Relaxed surfaces of Cu3Si (P63/mmc)

Miller indices refer to the conventional cell with roughly a = 5.1 Å, c = 4.1 Å. A slab's termination, or an adsorbate's site, needn't be the most stable one. Unless it was free, the lattice is the bulk crystal's, which may come from another functional.

A (10-10) slab (12 Cu and 4 Si atoms), relaxed in r2SCAN:
16
Lattice="4.1034 0 0 0 5.1195 0 0 0 21.5201" pbc="T T F"
Cu 3.078 1.31 7.246
Cu 3.078 3.809 7.246
Si 1.026 2.56 7.606
Cu 1.026 0 7.749
Si 3.078 0 9.294
Cu 3.078 2.56 9.414
Cu 1.026 1.27 9.953
Cu 1.026 3.85 9.953
Cu 3.078 1.27 11.567
Cu 3.078 3.85 11.567
Cu 1.026 2.56 12.106
Si 1.026 0 12.226
Cu 3.078 0 13.771
Si 3.078 2.56 13.914
Cu 1.026 1.31 14.274
Cu 1.026 3.809 14.274

A (10-10) slab with O added as an adsorbate (24 Cu, 1 O and 8 Si atoms), relaxed in r2SCAN with the first 16 atoms held:
33
Lattice="4.1034 5.1195 0 -4.1034 5.1195 0 0 0 21.5201" pbc="T T F"
Cu -1.026 1.31 5.996
Cu -1.026 3.809 5.996
Cu -1.026 6.43 5.996
Cu -1.026 8.928 5.996
Si 1.026 2.56 6.356
Si 1.026 7.679 6.356
Cu -3.078 5.119 6.499
Cu 1.026 5.119 6.499
Si -1.026 5.119 8.044
Si 3.078 5.119 8.044
Cu -1.026 2.56 8.164
Cu -1.026 7.679 8.164
Cu -3.078 3.85 8.703
Cu 1.026 3.85 8.703
Cu -3.078 6.389 8.703
Cu 1.026 6.389 8.703
Cu -1.026 3.908 10.27
Cu -1.026 6.411 10.347
Cu 3.078 6.385 10.326
Cu -1.026 8.95 10.321
Cu 0.991 2.551 10.896
Cu 1.061 7.671 10.896
Si -3.079 5.144 10.956
Si 1.027 5.144 10.956
Cu 3.078 4.983 12.507
Si -1.026 2.779 12.597
Cu -1.026 5.156 12.572
Si -1.026 7.696 12.656
Cu 1.034 3.841 13.02
Cu 1.017 8.961 13.02
Cu -3.03 6.433 13.128
Cu 0.978 6.433 13.128
O -1.026 1.514 13.674

A (10-10) slab with O added as an adsorbate (24 Cu, 1 O and 8 Si atoms), relaxed in r2SCAN with the first 16 atoms held:
33
Lattice="4.1034 5.1195 0 -4.1034 5.1195 0 0 0 21.5201" pbc="T T F"
Cu -1.026 1.31 5.996
Cu -1.026 3.809 5.996
Cu -1.026 6.43 5.996
Cu -1.026 8.928 5.996
Si 1.026 2.56 6.356
Si 1.026 7.679 6.356
Cu -3.078 5.119 6.499
Cu 1.026 5.119 6.499
Si -1.026 5.119 8.044
Si 3.078 5.119 8.044
Cu -1.026 2.56 8.164
Cu -1.026 7.679 8.164
Cu -3.078 3.85 8.703
Cu 1.026 3.85 8.703
Cu -3.078 6.389 8.703
Cu 1.026 6.389 8.703
Cu -1.022 3.874 10.268
Cu -1.012 6.387 10.304
Cu 3.081 6.365 10.268
Cu -1.012 8.972 10.304
Cu 1.055 2.56 10.834
Cu 1.04 7.679 10.949
Si -3.097 5.104 11.049
Si 1.006 5.135 11.049
Cu -1.113 4.95 12.488
Cu 2.991 5.289 12.488
Si -1.148 7.679 12.539
Cu 1 1.311 13.075
Cu 1 3.809 13.075
Cu 0.8 6.364 13.163
Cu 0.8 8.995 13.163
Si -0.97 2.56 13.376
O 1.825 7.679 14.34

A (10-10) slab with O added as an adsorbate (24 Cu, 1 O and 8 Si atoms), relaxed in r2SCAN with the first 16 atoms held:
33
Lattice="4.1034 5.1195 0 -4.1034 5.1195 0 0 0 21.5201" pbc="T T F"
Cu -1.026 1.31 5.996
Cu -1.026 3.809 5.996
Cu -1.026 6.43 5.996
Cu -1.026 8.928 5.996
Si 1.026 2.56 6.356
Si 1.026 7.679 6.356
Cu -3.078 5.119 6.499
Cu 1.026 5.119 6.499
Si -1.026 5.119 8.044
Si 3.078 5.119 8.044
Cu -1.026 2.56 8.164
Cu -1.026 7.679 8.164
Cu -3.078 3.85 8.703
Cu 1.026 3.85 8.703
Cu -3.078 6.389 8.703
Cu 1.026 6.389 8.703
Cu -1.026 3.841 10.325
Cu 3.078 3.892 10.253
Cu -1.026 6.347 10.253
Cu 3.078 6.398 10.325
Cu 1.028 2.56 10.872
Cu 1.024 7.679 10.872
Si -3.078 5.119 11.053
Si 1.026 5.119 11.053
Cu 3.078 5.04 12.502
Cu -1.026 5.198 12.502
Si -1.026 2.56 12.639
Cu 1.005 1.319 13.068
Cu 1.005 3.801 13.068
Cu 1.047 6.438 13.068
Cu 1.047 8.92 13.068
Si -1.026 7.679 13.692
O -1.026 7.679 15.242

A (10-10) slab with OH added as an adsorbate (24 Cu, 1 H, 1 O and 8 Si atoms), relaxed in r2SCAN with the first 16 atoms held:
34
Lattice="4.1034 5.1195 0 -4.1034 5.1195 0 0 0 21.5201" pbc="T T F"
Cu -1.026 1.31 5.996
Cu -1.026 3.809 5.996
Cu -1.026 6.43 5.996
Cu -1.026 8.928 5.996
Si 1.026 2.56 6.356
Si 1.026 7.679 6.356
Cu -3.078 5.119 6.499
Cu 1.026 5.119 6.499
Si -1.026 5.119 8.044
Si 3.078 5.119 8.044
Cu -1.026 2.56 8.164
Cu -1.026 7.679 8.164
Cu -3.078 3.85 8.703
Cu 1.026 3.85 8.703
Cu -3.078 6.389 8.703
Cu 1.026 6.389 8.703
Cu 3.074 3.839 10.33
Cu -1.027 3.893 10.268
Cu 3.077 6.346 10.268
Cu -1.029 6.399 10.33
Cu 1.022 2.56 10.84
Cu 1.023 7.679 10.842
Si -3.077 5.116 11.037
Si 1.026 5.123 11.037
Cu -1.024 5.097 12.528
Cu 3.08 5.142 12.528
Si -1.024 7.679 12.658
Cu 1.005 1.336 13.044
Cu 1.005 3.783 13.044
Cu 1.051 6.455 13.054
Cu 1.051 8.903 13.054
Si -1.024 2.56 13.709
O -1.116 2.56 15.369
H -0.294 2.56 15.866

A (10-10) slab with OH added as an adsorbate (24 Cu, 1 H, 1 O and 8 Si atoms), relaxed in r2SCAN with the first 16 atoms held:
34
Lattice="4.1034 5.1195 0 -4.1034 5.1195 0 0 0 21.5201" pbc="T T F"
Cu -1.026 1.31 5.996
Cu -1.026 3.809 5.996
Cu -1.026 6.43 5.996
Cu -1.026 8.928 5.996
Si 1.026 2.56 6.356
Si 1.026 7.679 6.356
Cu -3.078 5.119 6.499
Cu 1.026 5.119 6.499
Si -1.026 5.119 8.044
Si 3.078 5.119 8.044
Cu -1.026 2.56 8.164
Cu -1.026 7.679 8.164
Cu -3.078 3.85 8.703
Cu 1.026 3.85 8.703
Cu -3.078 6.389 8.703
Cu 1.026 6.389 8.703
Cu -1 3.838 10.288
Cu 3.047 3.84 10.304
Cu -1 6.401 10.288
Cu 3.047 6.399 10.304
Cu 1.021 2.48 10.935
Si 1.017 5.119 10.94
Cu 1.021 7.759 10.935
Si -3.076 5.119 10.972
Cu -1.04 5.119 12.431
Cu 3.06 5.119 12.449
Si -1.047 2.57 12.621
Si -1.047 7.669 12.621
Cu 1.009 3.836 13.01
Cu 1.009 6.403 13.01
Cu 1.014 1.346 13.216
Cu 1.014 8.893 13.216
O -3.188 5.119 14.64
H -4.034 5.119 15.099

A (10-10) slab (24 Cu and 8 Si atoms), relaxed in r2SCAN with the first 16 atoms held:
32
Lattice="4.1034 5.1195 0 -4.1034 5.1195 0 0 0 21.5201" pbc="T T F"
Cu -1.026 1.31 5.996
Cu -1.026 3.809 5.996
Cu -1.026 6.43 5.996
Cu -1.026 8.928 5.996
Si 1.026 2.56 6.356
Si 1.026 7.679 6.356
Cu -3.078 5.119 6.499
Cu 1.026 5.119 6.499
Si -1.026 5.119 8.044
Si 3.078 5.119 8.044
Cu -1.026 2.56 8.164
Cu -1.026 7.679 8.164
Cu -3.078 3.85 8.703
Cu 1.026 3.85 8.703
Cu -3.078 6.389 8.703
Cu 1.026 6.389 8.703
Cu -1.025 3.85 10.314
Cu 3.078 3.85 10.314
Cu -1.025 6.389 10.314
Cu 3.078 6.389 10.314
Cu 1.026 2.56 10.854
Cu 1.027 7.679 10.855
Si -3.077 5.119 10.968
Si 1.026 5.119 10.968
Cu -1.025 5.119 12.516
Cu 3.078 5.12 12.516
Si -1.025 2.56 12.66
Si -1.025 7.679 12.662
Cu 1.026 1.31 13.02
Cu 1.026 3.81 13.02
Cu 1.026 6.429 13.02
Cu 1.026 8.929 13.02

A (0001) slab (18 Cu and 6 Si atoms), relaxed in r2SCAN:
24
Lattice="5.1195 0 0 -2.5597 4.4336 0 0 0 24.3986" pbc="T T F"
Si 2.56 1.478 7.019
Cu 0 1.48 7.058
Cu -1.278 3.694 7.058
Cu 1.278 3.694 7.058
Cu 1.297 0.749 9.133
Cu 3.822 0.749 9.133
Cu 2.56 2.936 9.133
Si 0 2.956 9.061
Cu 0 1.486 11.162
Si 2.56 1.478 11.22
Cu -1.272 3.69 11.162
Cu 1.272 3.69 11.162
Cu 1.287 0.743 13.237
Cu 3.832 0.743 13.237
Cu 2.56 2.947 13.237
Si 0 2.956 13.179
Cu 0 1.498 15.266
Si 2.56 1.478 15.338
Cu -1.263 3.685 15.266
Cu 1.263 3.685 15.266
Cu 1.282 0.74 17.341
Cu 3.838 0.74 17.341
Cu 2.56 2.954 17.341
Si 0 2.956 17.38

A (0001) slab with O added as an adsorbate (54 Cu, 1 O and 18 Si atoms), relaxed in r2SCAN with the first 36 atoms held:
73
Lattice="0 8.8672 0 -7.6792 4.4336 0 0 0 24.3986" pbc="T T F"
Si -2.56 1.478 5.769
Cu 0 1.48 5.808
Cu -6.398 3.694 5.808
Cu -3.841 3.694 5.808
Cu -1.278 3.694 5.808
Si -5.119 5.911 5.769
Cu -2.56 5.914 5.808
Si 0 5.911 5.769
Cu -6.401 8.127 5.808
Cu -3.838 8.127 5.808
Cu -1.282 8.127 5.808
Cu -5.119 10.347 5.808
Si -5.119 2.956 7.811
Si 0 2.956 7.811
Si -2.56 7.389 7.811
Cu -1.297 0.749 7.883
Cu -2.56 2.936 7.883
Cu -6.382 5.183 7.883
Cu -3.857 5.183 7.883
Cu -1.263 5.183 7.883
Cu -5.119 7.369 7.883
Cu 0 7.369 7.883
Cu -6.417 9.616 7.883
Cu -3.822 9.616 7.883
Cu 0 1.486 9.912
Cu -6.392 3.69 9.912
Cu -3.847 3.69 9.912
Cu -1.272 3.69 9.912
Cu -2.56 5.92 9.912
Cu -6.407 8.124 9.912
Cu -3.832 8.124 9.912
Cu -1.287 8.124 9.912
Cu -5.119 10.354 9.912
Si -2.56 1.478 9.97
Si -5.119 5.911 9.97
Si 0 5.911 9.97
Si -2.564 7.39 11.941
Si -5.121 11.819 11.941
Cu -1.278 0.745 11.992
Cu -2.553 2.955 11.992
Cu -6.399 5.179 11.992
Cu -3.864 5.169 11.993
Cu -1.274 5.17 11.992
Si -7.676 7.391 11.954
Cu -5.114 7.382 11.982
Cu -0.015 7.369 11.993
Cu -6.403 9.614 11.982
Cu -3.817 9.619 12.003
Cu -3.863 3.667 14.023
Cu -2.592 5.936 13.982
Cu -6.402 8.127 14.034
Cu -3.846 8.119 14.036
Cu -1.315 8.122 14.023
Cu -5.13 10.344 14.036
Cu -6.394 12.522 13.982
Si -2.552 1.482 14.076
Cu -1.249 3.697 14.06
Cu -7.662 5.937 14.06
Si -5.137 5.944 14.117
Si -7.66 10.314 14.117
Cu -6.41 5.074 16.047
Cu -1.371 5.212 16.047
Cu -3.881 5.143 16.084
Si -2.574 7.37 16.119
Cu -0.046 7.368 16.084
Cu -3.791 9.634 16.082
Si -5.143 11.821 16.119
Si -0.298 2.784 16.202
Cu -2.633 2.957 16.151
Cu -4.966 7.389 16.231
Cu -1.315 9.542 16.151
Cu -6.323 9.739 16.231
O -6.74 7.932 17.01
